Relaxed crystal structures

Li5InSe4 (Pmmn), relaxed in r2SCAN+rVV10:
{"group": "Pmmn", "origin": 2, "cell": {"a": 8.344, "b": 8.571, "c": 6.131}, "sites": [["Li", "2a", 0.25, 0.25, 0.2096], ["Li", "8g", 0.0122, 0.5356, 0.2497], ["In", "2b", 0.25, 0.75, 0.7568], ["Se", "4e", 0.25, 0.0031, 0.9857], ["Se", "4f", 0.0121, 0.25, 0.4631]]}

Li5InSe4 (P21/m), relaxed in r2SCAN+rVV10:
{"group": "P2_1/m", "cell": {"a": 7.287, "b": 8.345, "c": 6.634, "beta": 89.78}, "sites": [["Li", "2a", 0, 0, 0], ["Li", "2e", 0.5231, 0.25, 0.0002], ["Li", "4f", 0.3351, 0.0073, 0.6443], ["Li", "2e", 0.1696, 0.25, 0.3497], ["In", "2e", 0.8328, 0.25, 0.6289], ["Se", "4f", 0.3368, -0.0007, 0.2376], ["Se", "2e", 0.8308, 0.25, 0.2374], ["Se", "2e", 0.1626, 0.25, 0.7607]]}

Li5InSe4 (P21/m), relaxed in r2SCAN:
{"group": "P2_1/m", "cell": {"a": 7.351, "b": 8.359, "c": 6.685, "beta": 89.39}, "sites": [["Li", "2a", 0, 0, 0], ["Li", "2e", 0.5318, 0.25, 0.0022], ["Li", "4f", 0.3351, 0.009, 0.6447], ["Li", "2e", 0.1696, 0.25, 0.3495], ["In", "2e", 0.8317, 0.25, 0.6277], ["Se", "4f", 0.3382, -0.0012, 0.2394], ["Se", "2e", 0.8319, 0.25, 0.2388], ["Se", "2e", 0.1579, 0.25, 0.7591]]}
